Crystal record: Ni3Pd3In2Sn4 (Imm2)

Ni3Pd3In2Sn4 was derived from Ni3InSn2 (P6/mmm; itself a constructed crystal) by replacing 50% of the Ni by Pd in an ordered pattern.

Structure relaxed by r2SCAN in our DFT code. Relaxed separately: the hybrid HSE06 (our DFT code) and PBEsol (our DFT code).

Computing times, on virtual CPUs of a shared AMD EPYC server
Method | k-points | One run
r2SCAN (our DFT code) | 7×7×7 | 3.7 min on 1 CPU
PBEsol (our DFT code) | 7×7×7 | 2.5 min on 1 CPU
rMS-RPBEl (VASP) | 7×7×7 | not given
r2SCAN+rVV10 (our DFT code) | 7×7×7 | 88 s on 2 CPUs
HSE06 (our DFT code) | 7×7×7 | 92 s on 16 CPUs
HISS (our DFT code) | 7×7×7 | 1.8 min on 16 CPUs
One run is the wall time to compute the 12-atom cell from scratch, at fixed geometry with those k-points, plus any analysis of its bands, orbitals and charges, which differs between methods.

The properties listed below are for a state with no moment on Ni. HSE06 tends to make a metal's bands too wide and its moments too large, so a GGA is often nearer to measurement. The density of states is a broadened average over interpolated bands, and can be 20% or more from the value at the Fermi level itself.

The crystal is orthorhombic (Imm2). Its primitive cell in extended XYZ format, in Å:
12
Lattice="-2.7465 4.7571 0 -2.7172 -4.7402 4.3445 2.7172 4.7402 4.3445" pbc="T T T"
Ni -1.408 2.439 0
Ni -2.765 -0.016 4.345
Ni -1.35 7.143 4.345
Pd -1.335 2.312 4.345
Pd 0.035 4.769 4.345
Pd -1.401 -2.403 4.345
In -2.713 4.698 0
In -0.001 0.001 4.345
Sn -0.023 3.186 6.549
Sn -0.023 3.186 2.14
Sn -2.748 1.613 2.14
Sn -2.748 1.613 6.549

Property | r2SCAN | HSE06 | PBEsol
Formation energy (eV/atom) | −0.344 | −0.459 | −0.384
Volume per atom (Å³) | 18.79 | 18.72 | 18.49
Bulk modulus (GPa) | n/a | n/a | 122
Density of states within 0.4 eV of E_F (states/eV per atom) | 0.37 | 0.25 | 0.40
Shear modulus (GPa) | n/a | n/a | 46
Debye temperature from elasticity (K) | n/a | n/a | 286

It has no band gap in r2SCAN. It has none in HSE06 or HISS either.

At 0 K, r2SCAN finds no imaginary vibration at the zone centre. Its r2SCAN energy of mixing from Ni3InSn2 and Pd3InSn2 in the P6/mmm structure is +28 meV/atom.